Relaxed structures: P63/mmc CuAlO2(10-10) on Pm-3m SrTiO3(100)

2 cells of CuAlO2(10-10) on 4 of SrTiO3(100), with [1-210] along [011]; the film is strained by −2.3% and −2.6% in the plane and +1.3% along its normal. The learned potential PET-MAD placed the film on the substrate, for up to three pairs of terminations. DFT then relaxed up to 6 Å on each side of the interface, with the rest of the substrate held and the rest of the film rigid, and the same atoms of each slab alone.

The strained slab of P63/mmc CuAlO2(10-10) alone (32 Al, 32 Cu and 64 O atoms), relaxed in r2SCAN+rVV10:
128
Lattice="3.902 3.902 0 -7.804 7.804 0 0 0 33.6" pbc="T T F"
O -2.048 5.925 7.239
Cu -3.353 7.23 7.213
O -0.097 7.876 7.239
O -4.658 8.535 7.24
Cu -1.402 9.181 7.213
O -2.707 10.486 7.24
Al -2.509 4.435 8.106
Al -0.558 6.386 8.106
Al -6.147 8.073 8.106
Al -4.196 10.024 8.106
O 1.841 2.036 8.838
O 3.792 3.987 8.838
O -0.742 4.619 8.837
O 1.209 6.57 8.837
Cu 0.55 3.328 8.937
Cu 2.501 5.279 8.937
O -3.044 4.97 9.795
Cu -4.328 6.254 9.803
O -1.093 6.921 9.795
O -5.612 7.538 9.796
Cu -2.377 8.205 9.803
O -3.661 9.489 9.796
Al -1.384 5.262 10.577
Al 0.566 7.213 10.577
Al -5.32 9.197 10.578
Al -3.369 11.148 10.578
O 0.853 1.074 11.407
Cu -0.425 2.352 11.402
O 2.804 3.025 11.406
O -1.704 3.63 11.405
Cu 1.526 4.303 11.402
O 0.247 5.581 11.406
O -2.062 5.939 12.24
Cu -3.352 7.23 12.245
O -0.111 7.89 12.24
O -4.643 8.519 12.241
Cu -1.401 9.181 12.245
O -2.692 10.47 12.241
Al -2.377 4.303 13.073
Al -0.426 6.254 13.073
Al -6.279 8.205 13.074
Al -4.328 10.156 13.074
O 1.837 2.048 13.903
Cu 0.552 3.329 13.9
O 3.788 3.999 13.903
O -0.737 4.607 13.903
Cu 2.503 5.28 13.9
O 1.213 6.558 13.903
O -3.04 4.975 14.729
Cu -4.327 6.256 14.732
O -1.089 6.926 14.729
O -5.615 7.535 14.73
Cu -2.376 8.207 14.732
O -3.664 9.486 14.73
Al -1.401 5.278 15.559
Al 0.55 7.229 15.559
Al -5.303 9.18 15.56
Al -3.352 11.131 15.56
O 0.862 1.073 16.39
Cu -0.424 2.354 16.386
O 2.813 3.024 16.39
O -1.713 3.632 16.39
Cu 1.527 4.305 16.386
O 0.238 5.583 16.39
O -2.065 5.95 17.215
Cu -3.351 7.232 17.218
O -0.114 7.901 17.215
O -4.639 8.511 17.216
Cu -1.4 9.183 17.218
O -2.688 10.462 17.216
Al -2.377 4.303 18.045
Al -0.426 6.254 18.045
Al -6.279 8.205 18.046
Al -4.328 10.156 18.046
O 1.837 2.048 18.876
Cu 0.552 3.329 18.872
O 3.788 3.999 18.876
O -0.737 4.607 18.876
Cu 2.503 5.28 18.872
O 1.213 6.558 18.876
O -3.04 4.975 19.701
Cu -4.327 6.256 19.704
O -1.089 6.926 19.701
O -5.615 7.535 19.703
Cu -2.376 8.207 19.704
O -3.664 9.486 19.703
Al -1.401 5.278 20.531
Al 0.55 7.229 20.531
Al -5.303 9.18 20.532
Al -3.352 11.131 20.532
O 0.864 1.062 21.361
Cu -0.424 2.354 21.359
O 2.815 3.013 21.361
O -1.716 3.641 21.361
Cu 1.527 4.305 21.359
O 0.235 5.592 21.361
O -2.073 5.951 22.194
Cu -3.35 7.232 22.207
O -0.122 7.902 22.194
O -4.632 8.508 22.197
Cu -1.399 9.183 22.207
O -2.681 10.459 22.197
Al -2.393 4.317 23.025
Al -0.442 6.268 23.025
Al -6.265 8.19 23.026
Al -4.314 10.141 23.026
O 1.833 2.043 23.805
Cu 0.55 3.328 23.807
O 3.784 3.994 23.805
O -0.735 4.611 23.805
Cu 2.501 5.279 23.807
O 1.215 6.561 23.805
Cu -4.328 6.255 24.683
Cu -2.377 8.206 24.683
O -3.035 4.96 24.768
O -1.084 6.911 24.768
O -5.623 7.548 24.771
O -3.672 9.499 24.771
Al -1.273 5.149 25.503
Al 0.678 7.1 25.503
Al -5.434 9.31 25.504
Al -3.483 11.261 25.504
O 0.877 1.048 26.367
Cu -0.426 2.354 26.422
O 2.828 2.999 26.367
O -1.732 3.656 26.366
Cu 1.524 4.305 26.422
O 0.219 5.607 26.366

The interface (32 Al, 32 Cu, 124 O, 20 Sr and 20 Ti atoms), relaxed in r2SCAN+rVV10:
228
Lattice="3.902 3.902 0 -7.804 7.804 0 0 0 53.76" pbc="T T F"
O 0.046 1.98 7.264
O -1.913 3.937 7.258
O 1.989 3.937 7.258
O -3.856 5.881 7.264
O 0.046 5.881 7.264
O -5.815 7.839 7.258
O -1.913 7.839 7.258
O -3.856 9.783 7.264
Ti 1.89 1.905 7.351
Ti -2.012 5.806 7.351
Ti 1.89 5.806 7.351
Ti -2.012 9.708 7.351
Sr -0.035 3.886 9.092
Sr 3.867 3.886 9.092
Sr -3.937 7.787 9.092
Sr -0.035 7.787 9.092
O -1.932 1.957 9.192
O -5.834 5.859 9.192
O -1.932 5.859 9.192
O -5.834 9.761 9.192
O 0.022 1.952 11.142
O -1.923 3.902 11.143
O 1.979 3.902 11.143
O -3.88 5.854 11.142
O 0.022 5.854 11.142
O -5.825 7.804 11.143
O -1.923 7.804 11.143
O -3.88 9.756 11.142
Ti 1.908 1.948 11.16
Ti -1.994 5.85 11.16
Ti 1.908 5.85 11.16
Ti -1.994 9.752 11.16
Sr 0 0 13.082
O -1.951 1.951 13.082
O 1.951 1.951 13.082
Sr -3.902 3.902 13.082
Sr 0 3.902 13.082
O -5.853 5.853 13.082
O -1.951 5.853 13.082
Sr -3.902 7.804 13.082
Ti -1.951 1.951 15.033
O 0 1.951 15.033
Ti 1.951 1.951 15.033
O -1.951 3.902 15.033
O 1.951 3.902 15.033
Ti -5.853 5.853 15.033
O -3.902 5.853 15.033
Ti -1.951 5.853 15.033
O 0 5.853 15.033
O -5.853 7.804 15.033
O -1.951 7.804 15.033
O -3.902 9.755 15.033
Sr 0 0 16.983
O -1.951 1.951 16.983
O 1.951 1.951 16.983
Sr -3.902 3.902 16.983
Sr 0 3.902 16.983
O -5.853 5.853 16.983
O -1.951 5.853 16.983
Sr -3.902 7.804 16.983
Ti -1.951 1.951 18.934
O 0 1.951 18.934
Ti 1.951 1.951 18.934
O -1.951 3.902 18.934
O 1.951 3.902 18.934
Ti -5.853 5.853 18.934
O -3.902 5.853 18.934
Ti -1.951 5.853 18.934
O 0 5.853 18.934
O -5.853 7.804 18.934
O -1.951 7.804 18.934
O -3.902 9.755 18.934
Sr -3.92 3.925 20.843
Sr 0.002 3.906 20.839
Sr -7.782 7.787 20.843
Sr -3.9 7.807 20.83
O 1.937 1.969 20.871
O -1.933 5.839 20.87
O 1.948 5.85 20.909
O -1.956 9.75 20.858
Ti -1.943 1.962 22.844
O -3.911 5.854 22.785
O -5.856 7.795 22.786
O -1.948 7.812 22.8
O -3.894 9.753 22.801
O -0.002 1.961 22.869
O -1.944 3.9 22.867
O 1.954 3.907 22.883
Ti -5.847 5.861 22.874
Ti -1.961 5.879 22.886
O 0.005 5.852 22.881
Ti -5.829 9.747 22.886
Sr 0.008 0.031 24.628
Sr -3.874 3.912 24.628
Sr 0.013 3.916 24.559
Sr -3.898 7.809 24.563
O -5.847 5.858 24.793
O -2.067 5.93 24.754
O -5.776 9.639 24.756
O -1.945 1.96 24.856
Cu -1.821 2.095 26.866
O -0.384 0.739 27.22
O -3.175 3.53 27.223
O 1.454 2.826 27.408
O -1.091 5.372 27.412
Cu 0.187 4.104 27.539
Al 1.03 1.279 28.18
Al 2.993 3.239 28.204
Al -2.638 4.946 28.183
Al -0.677 6.911 28.206
O -2.439 6.709 28.914
O -5.012 9.282 28.913
O -4.387 4.758 28.96
Cu -5.676 6.046 29.022
O -6.964 7.335 28.96
Cu -3.725 7.996 28.997
O 0.48 1.827 29.872
Cu -0.807 3.11 29.882
O 2.444 3.791 29.881
O -2.09 4.397 29.874
Cu 1.163 5.08 29.889
O -0.126 6.362 29.884
Al -3.744 4.116 30.672
Al -1.788 6.057 30.663
Al -7.605 7.977 30.671
Al -5.665 9.934 30.662
O -3.419 5.746 31.496
Cu -4.698 7.024 31.492
O -1.474 7.691 31.495
O -5.977 8.303 31.495
Cu -2.751 8.971 31.492
O -4.032 10.248 31.495
O -0.483 0.855 32.329
Cu -1.773 2.145 32.329
O 1.466 2.806 32.325
O -3.064 3.435 32.33
Cu 0.177 4.095 32.331
O -1.113 5.384 32.327
Al 1.152 1.169 33.16
Al 3.103 3.12 33.16
Al -2.75 5.071 33.161
Al -0.799 7.022 33.161
O -4.389 4.768 33.991
Cu -5.674 6.049 33.987
O -2.438 6.718 33.991
O -6.963 7.327 33.991
Cu -3.723 8 33.987
O -5.012 9.278 33.991
O 0.488 1.841 34.816
Cu -0.797 3.123 34.819
O 2.439 3.792 34.816
O -2.086 4.402 34.818
Cu 1.153 5.074 34.819
O -0.135 6.353 34.818
Al 0.177 0.194 35.646
Al 2.128 2.145 35.646
Al -3.725 4.096 35.648
Al -1.774 6.047 35.648
O -3.413 5.743 36.477
Cu -4.699 7.024 36.473
O -1.462 7.694 36.477
O -5.988 8.302 36.477
Cu -2.748 8.975 36.473
O -4.037 10.253 36.477
O -0.487 0.866 37.302
Cu -1.773 2.147 37.305
O 1.464 2.817 37.302
O -3.061 3.426 37.304
Cu 0.178 4.098 37.305
O -1.11 5.377 37.304
Al 1.152 1.169 38.132
Al 3.103 3.12 38.132
Al -2.75 5.071 38.134
Al -0.799 7.022 38.134
O -4.389 4.768 38.963
Cu -5.674 6.049 38.959
O -2.438 6.718 38.963
O -6.963 7.327 38.963
Cu -3.723 8 38.959
O -5.012 9.278 38.963
O 0.488 1.841 39.788
Cu -0.797 3.123 39.791
O 2.439 3.792 39.788
O -2.086 4.402 39.79
Cu 1.153 5.074 39.791
O -0.135 6.353 39.79
Al 0.177 0.194 40.618
Al 2.128 2.145 40.618
Al -3.725 4.096 40.62
Al -1.774 6.047 40.62
O -3.411 5.733 41.449
Cu -4.699 7.024 41.447
O -1.46 7.684 41.449
O -5.991 8.312 41.448
Cu -2.748 8.975 41.447
O -4.04 10.262 41.448
O -0.495 0.866 42.282
Cu -1.772 2.147 42.294
O 1.456 2.817 42.282
O -3.054 3.424 42.284
Cu 0.179 4.098 42.294
O -1.103 5.375 42.284
Al 1.136 1.184 43.112
Al 3.087 3.135 43.112
Al -2.736 5.057 43.113
Al -0.785 7.008 43.113
O -4.393 4.763 43.893
Cu -5.676 6.048 43.894
O -2.442 6.714 43.893
O -6.961 7.33 43.892
Cu -3.725 7.999 43.894
O -5.011 9.281 43.892
Cu -0.799 3.121 44.77
Cu 1.152 5.072 44.77
O 0.494 1.827 44.855
O 2.445 3.778 44.855
O -2.094 4.414 44.859
O -0.143 6.365 44.859
Al -3.856 4.226 45.591
Al -1.905 6.177 45.591
Al -7.499 7.869 45.59
Al -5.548 9.82 45.59
O -3.398 5.718 46.454
Cu -4.701 7.024 46.509
O -1.447 7.669 46.454
O -6.007 8.327 46.453
Cu -2.751 8.975 46.509
O -4.056 10.278 46.453
